Relaxed surfaces of Ta5W4 (I4/mmm)

Miller indices refer to the conventional cell with roughly a = 3.2 Å, c = 29.0 Å. A slab's termination, or an adsorbate's site, needn't be the most stable one. Unless it was free, the lattice is the bulk crystal's, which may come from another functional.

A (110) slab with Ta18 beyond the crystal's formula (Ta33W12), relaxed in r2SCAN:
45
Lattice="4.5739 0 0 -2.287 14.5685 0 0 0 24.0479" pbc="T T F"
Ta 2.287 1.602 7.442
Ta 2.287 4.823 7.427
Ta 0 9.745 7.427
Ta 0 12.966 7.442
Ta 0 0 7.51
Ta 0 3.233 7.517
Ta 0 6.458 7.516
Ta 2.287 8.111 7.516
Ta 2.287 11.335 7.517
W 0 1.608 9.726
W 0 4.847 9.719
W 2.287 9.721 9.719
W 2.287 12.961 9.726
Ta 2.287 0 9.772
Ta 2.287 3.221 9.77
Ta 2.287 6.417 9.755
Ta 0 8.151 9.755
Ta 0 11.347 9.77
Ta 0 0 12.024
W 2.287 1.609 12.024
Ta 0 3.222 12.024
W 2.287 4.845 12.024
Ta 0 6.406 12.024
Ta 2.287 8.162 12.024
W 0 9.724 12.024
Ta 2.287 11.347 12.024
W 0 12.959 12.024
Ta 2.287 0 14.276
W 0 1.608 14.322
Ta 2.287 3.221 14.278
W 0 4.847 14.329
Ta 2.287 6.417 14.293
Ta 0 8.151 14.293
W 2.287 9.721 14.329
Ta 0 11.347 14.278
W 2.287 12.961 14.322
Ta 0 0 16.538
Ta 0 3.233 16.531
Ta 0 6.458 16.532
Ta 2.287 8.111 16.532
Ta 2.287 11.335 16.531
Ta 2.287 1.602 16.606
Ta 2.287 4.823 16.62
Ta 0 9.745 16.62
Ta 0 12.966 16.606

A (110) slab with Ta16W2 beyond the crystal's formula (Ta31W14), relaxed in r2SCAN:
45
Lattice="4.5739 0 0 -2.287 14.5685 0 0 0 24.0479" pbc="T T F"
Ta 2.287 1.584 7.436
Ta 2.286 4.832 7.415
Ta 0 12.957 7.432
Ta 0.001 3.236 7.505
Ta 0.001 6.461 7.496
Ta 2.287 8.175 7.519
W 0.001 9.734 7.535
Ta 2.287 11.274 7.534
Ta 2.287 14.532 7.509
W 0 1.603 9.716
W 0 4.85 9.702
Ta 2.287 6.423 9.741
W 2.287 12.948 9.731
Ta 2.287 3.22 9.753
Ta 0 8.151 9.75
W 2.287 9.717 9.753
Ta 0 11.339 9.772
Ta 0 14.56 9.772
Ta 0 0 12.024
W 2.287 1.611 12.015
Ta 0 3.219 12.006
W 2.287 4.848 12.006
Ta 0 6.411 12.014
Ta 2.287 8.157 12.034
W 0 9.72 12.042
Ta 2.287 11.349 12.042
W 0 12.958 12.033
Ta 2.287 0.009 14.276
W 0 1.62 14.317
Ta 2.287 3.23 14.276
W 0 4.852 14.294
Ta 2.287 6.418 14.298
Ta 0 8.146 14.307
W 2.287 9.719 14.345
Ta 0 11.349 14.295
W 2.287 12.965 14.332
Ta 0 0.037 16.539
Ta 0 3.295 16.514
W 2.286 4.835 16.512
Ta 0 6.393 16.529
Ta 2.286 11.333 16.543
Ta 2.287 1.611 16.616
Ta 2.286 8.108 16.552
Ta 0.001 9.736 16.633
Ta 0 12.985 16.612

A (110) slab with Ta9 beyond the crystal's formula (Ta29W16), relaxed in r2SCAN:
45
Lattice="4.5739 0 0 -2.287 14.5685 0 0 0 24.0479" pbc="T T F"
Ta 2.286 1.592 7.426
Ta 0.001 12.976 7.426
Ta 0 0 7.51
Ta 0.001 3.297 7.526
W 2.286 4.844 7.52
Ta -0.001 6.395 7.504
Ta 2.288 8.173 7.504
W 0.001 9.724 7.52
Ta 2.286 11.271 7.526
W 0 1.615 9.72
W 0 4.853 9.738
Ta 2.287 6.422 9.737
Ta 0 8.146 9.737
W 2.287 9.715 9.738
W 2.287 12.954 9.72
Ta 2.287 0 9.771
Ta 2.287 3.228 9.754
Ta 0 11.341 9.754
Ta 0 0 12.024
W 2.287 1.612 12.024
Ta 0 3.216 12.024
W 2.287 4.849 12.024
Ta -0.001 6.415 12.024
Ta 2.288 8.153 12.024
W 0 9.719 12.024
Ta 2.287 11.352 12.024
W 0 12.957 12.024
Ta 2.287 0 14.276
W 0 1.615 14.327
Ta 2.287 3.228 14.294
W 0 4.853 14.31
Ta 2.287 6.422 14.311
Ta 0 8.146 14.311
W 2.287 9.715 14.31
Ta 0 11.341 14.294
W 2.287 12.954 14.327
Ta 0 0 16.538
Ta 0.001 3.297 16.522
W 2.286 4.844 16.528
Ta -0.001 6.395 16.544
Ta 2.288 8.173 16.544
W 0.001 9.724 16.528
Ta 2.286 11.271 16.522
Ta 2.286 1.592 16.622
Ta 0.001 12.976 16.622

A (110) slab with Ta7W2 beyond the crystal's formula (Ta27W18), relaxed in r2SCAN:
45
Lattice="4.5739 0 0 -2.287 14.5685 0 0 0 24.0479" pbc="T T F"
Ta 2.287 1.591 7.409
Ta 0.001 3.273 7.517
W 2.286 4.836 7.515
Ta -0.001 6.398 7.502
Ta 2.289 8.203 7.501
W 0.001 9.736 7.517
Ta 2.287 11.34 7.534
W 0.001 12.96 7.53
Ta 2.286 14.497 7.518
W 0 1.607 9.708
Ta 2.287 3.225 9.742
W 0 4.852 9.727
Ta 2.287 6.428 9.727
Ta 0.001 8.152 9.735
W 2.287 9.722 9.738
Ta 0 11.344 9.757
W 2.287 12.952 9.75
Ta 0 14.561 9.76
Ta 0 0 12.024
W 2.287 1.611 12.013
Ta 0 3.22 12.012
W 2.287 4.85 12.015
Ta -0.001 6.417 12.019
Ta 2.288 8.152 12.029
W 0 9.719 12.033
Ta 2.287 11.348 12.036
W 0 12.958 12.035
Ta 2.287 0.007 14.288
W 0 1.617 14.298
Ta 2.287 3.224 14.291
W 0 4.847 14.31
Ta 2.286 6.417 14.313
Ta 0 8.141 14.321
W 2.287 9.716 14.321
Ta 0 11.344 14.306
W 2.287 12.961 14.34
Ta 0.001 0.071 16.53
W 2.286 1.609 16.517
Ta 0 3.229 16.514
W 2.286 4.833 16.531
Ta -0.002 6.366 16.547
Ta 2.288 8.17 16.546
W 0.001 9.732 16.533
Ta 2.286 11.295 16.531
Ta 0 12.978 16.639
